Relaxed crystal structures

CeTi4N6 (Cmcm), relaxed in r2SCAN:
{"group": "Cmcm", "cell": {"a": 3.049, "b": 9.959, "c": 15.389}, "sites": [["Ce", "4c", 0, 0.1557, 0.25], ["Ti", "8f", 0, 0.102, 0.6293], ["Ti", "8f", 0, 0.3664, 0.5471], ["N", "4a", 0, 0, 0], ["N", "4c", 0, 0.8367, 0.25], ["N", "8f", 0, 0.2686, 0.084], ["N", "8f", 0, 0.4633, 0.6552]]}
